Relaxed surfaces of Rb2LiAlAs2 (Ibam)

Miller indices refer to the conventional cell with roughly a = 6.2 Å, b = 15.3 Å, c = 6.2 Å. A slab's termination, or an adsorbate's site, needn't be the most stable one. Unless it was free, the lattice is the bulk crystal's, which may come from another functional.

A (010) slab (4 Al, 8 As, 4 Li and 8 Rb atoms), relaxed in r2SCAN+D3(BJ):
24
Lattice="6.3055 0 0 0 6.3673 0 0 0 29.1535" pbc="T T F"
Rb 0 1.484 7.912
Rb 3.153 4.883 7.912
As 3.153 1.755 9.319
As 0 4.612 9.319
Li 1.576 0 10.664
Li 4.729 0 10.664
Al 1.576 3.184 10.667
Al 4.729 3.184 10.667
As 0 1.767 12.019
As 3.153 4.601 12.019
Rb 3.153 1.44 13.401
Rb 0 4.927 13.401
Rb 0 1.743 15.753
Rb 3.153 4.624 15.753
As 3.153 1.417 17.135
As 0 4.95 17.135
Al 1.576 0 18.487
Al 4.729 0 18.487
Li 1.576 3.184 18.489
Li 4.729 3.184 18.489
As 0 1.429 19.834
As 3.153 4.939 19.834
Rb 3.153 1.699 21.241
Rb 0 4.668 21.241

A (010) slab (6 Al, 12 As, 6 Li and 12 Rb atoms), relaxed in r2SCAN+D3(BJ) with the first 12 atoms held:
36
Lattice="6.3055 0 0 0 6.3673 0 0 0 36.9498" pbc="T T F"
Rb 0 1.741 15.746
Rb 3.153 4.626 15.746
As 3.153 1.419 17.126
As 0 4.949 17.126
Al 1.576 0 18.475
Al 4.729 0 18.475
Li 1.576 3.184 18.475
Li 4.729 3.184 18.475
As 0 1.419 19.824
As 3.153 4.949 19.824
Rb 3.153 1.741 21.203
Rb 0 4.626 21.203
Rb 0 1.484 7.912
Rb 3.153 4.883 7.912
As 3.153 1.755 9.319
As 0 4.612 9.319
Li 1.576 0 10.664
Li 4.729 0 10.664
Al 1.576 3.184 10.667
Al 4.729 3.184 10.667
As 0 1.767 12.019
As 3.153 4.601 12.019
Rb 3.153 1.44 13.401
Rb 0 4.927 13.401
Rb 0 1.44 23.549
Rb 3.153 4.927 23.549
As 3.153 1.767 24.931
As 0 4.601 24.931
Li 1.576 0 26.286
Li 4.729 0 26.286
Al 1.576 3.184 26.283
Al 4.729 3.184 26.283
As 0 1.755 27.631
As 3.153 4.612 27.631
Rb 3.153 1.484 29.038
Rb 0 4.883 29.038
